Relaxed surfaces of GdIn3O6 (Ia-3)

Miller indices refer to the conventional cell with roughly a = 10.3 Å. A slab's termination, or an adsorbate's site, needn't be the most stable one. Unless it was free, the lattice is the bulk crystal's, which may come from another functional.

A (111) slab (16 Gd, 48 In and 96 O atoms, net moment 112 μB), relaxed in r2SCAN:
160
Lattice="14.6153 0 0 7.3077 12.6572 0 0 0 26.4665" pbc="T T F"
O 14.75 2.162 7.745
O 9.113 11.46 7.745
O 19.984 11.693 7.745
O 3.779 1.819 8.14
O 11.15 2.363 8.14
O 6.994 8.475 8.14
O 7.158 2.277 8.191
O 9.065 5.061 8.191
O 5.7 5.32 8.191
O 12.806 5.064 8.263
O 18.442 8.558 8.263
O 12.598 11.692 8.263
Gd 0 0 8.352
In 9.164 2.959 8.602
In 5.288 3.242 8.602
In 7.471 6.457 8.602
Gd 7.193 0.077 8.703
Gd 10.952 6.191 8.703
Gd 3.778 6.389 8.703
In 11.279 0.258 8.771
In 1.892 2.761 8.771
In 13.118 3.047 8.843
In 8.752 9.639 8.771
In 20.033 9.837 8.843
In 10.695 12.431 8.843
In 14.348 6.175 9.112
O 16.17 7.157 9.099
O 12.729 7.733 9.099
In 16.709 9.338 9.112
In 12.789 9.801 9.112
O 14.947 10.424 9.099
O 9.288 0.767 9.382
O 3.328 4.23 9.382
O 9.307 7.66 9.382
O 15.069 4.155 9.608
O 10.679 10.187 9.608
O 18.098 10.973 9.608
O 1.692 0.897 9.817
O 12.992 1.017 9.817
O 7.239 10.744 9.817
O 5.617 3.124 10.694
O 9.101 3.302 10.694
O 7.205 6.23 10.694
O 6.97 0.064 10.912
O 11.075 6.004 10.912
O 3.878 6.589 10.912
O 4.001 0.014 11.09
O 12.603 3.458 11.09
O 5.32 9.185 11.09
O 14.355 6.503 11.268
O 16.421 9.18 11.268
O 13.07 9.631 11.268
In 8.925 1.181 11.503
In 3.868 4.338 11.503
In 9.13 7.139 11.503
In 16.467 7.079 11.598
In 12.512 7.515 11.598
In 14.867 10.721 11.598
Gd 7.308 4.219 11.783
Gd 14.605 4.201 11.801
Gd 18.291 10.548 11.801
Gd 10.951 10.566 11.801
In 2.046 0.85 11.894
In 5.466 1.297 11.89
In 12.856 1.347 11.894
In 10.759 4.085 11.89
In 5.698 7.275 11.89
In 7.021 10.461 11.894
O 14.92 2.015 12.294
O 8.9 11.386 12.294
O 20.025 11.914 12.294
O 10.737 1.861 12.393
O 3.551 2.429 12.393
O 16.68 5.044 12.424
O 10.644 8.348 12.424
O 7.636 8.368 12.393
O 16.523 11.923 12.424
O 7.4 2.134 12.766
O 5.456 5.182 12.766
O 9.067 5.341 12.766
O 12.856 7.316 13.7
O 16.467 7.476 13.7
O 14.523 10.523 13.7
O 5.4 0.734 14.042
O 11.279 4.31 14.042
O 5.243 7.613 14.042
O 14.287 4.289 14.074
O 18.372 10.229 14.074
O 11.186 10.797 14.074
O 1.897 0.743 14.173
O 13.023 1.272 14.173
O 7.003 10.642 14.173
In 14.902 2.197 14.573
In 16.225 5.382 14.577
In 11.164 8.573 14.577
In 9.067 11.31 14.573
In 16.457 11.36 14.577
In 19.877 11.807 14.573
Gd 3.632 2.109 14.666
Gd 10.972 2.091 14.666
Gd 14.615 8.438 14.683
Gd 7.318 8.457 14.666
In 7.056 1.936 14.869
In 9.411 5.143 14.869
In 5.456 5.578 14.869
In 12.793 5.519 14.964
In 18.055 8.319 14.964
In 12.998 11.476 14.964
O 8.853 3.026 15.198
O 5.502 3.477 15.198
O 7.568 6.154 15.198
O 16.603 3.472 15.377
O 9.32 9.199 15.377
O 17.922 12.643 15.377
O 18.045 6.068 15.555
O 10.848 6.653 15.555
O 14.953 12.593 15.555
O 14.718 6.427 15.772
O 12.822 9.355 15.772
O 16.306 9.533 15.772
O 14.684 1.914 16.65
O 8.931 11.641 16.65
O 20.231 11.76 16.65
O 3.825 1.684 16.859
O 11.244 2.471 16.859
O 6.854 8.502 16.859
O 12.616 4.997 17.084
O 18.595 8.427 17.084
O 12.635 11.891 17.084
O 6.976 2.233 17.367
In 9.134 2.856 17.354
In 5.214 3.319 17.354
O 9.194 4.925 17.367
O 5.753 5.5 17.367
In 7.575 6.482 17.354
In 11.228 0.226 17.623
In 1.89 2.82 17.623
In 8.805 9.611 17.623
In 13.171 3.019 17.696
In 20.031 9.897 17.696
In 10.644 12.399 17.696
Gd 18.145 6.268 17.764
Gd 10.971 6.466 17.764
Gd 14.73 12.58 17.764
In 14.452 6.201 17.864
In 16.635 9.415 17.864
In 12.759 9.698 17.864
Gd 0 0 18.115
O 9.325 0.965 18.203
O 3.481 4.099 18.203
O 9.117 7.593 18.203
O 14.929 4.182 18.326
O 16.223 7.337 18.275
O 12.858 7.597 18.275
O 10.773 10.294 18.326
O 14.765 10.38 18.275
O 18.144 10.838 18.326
O 1.939 0.965 18.722
O 12.81 1.197 18.722
O 7.173 10.496 18.722
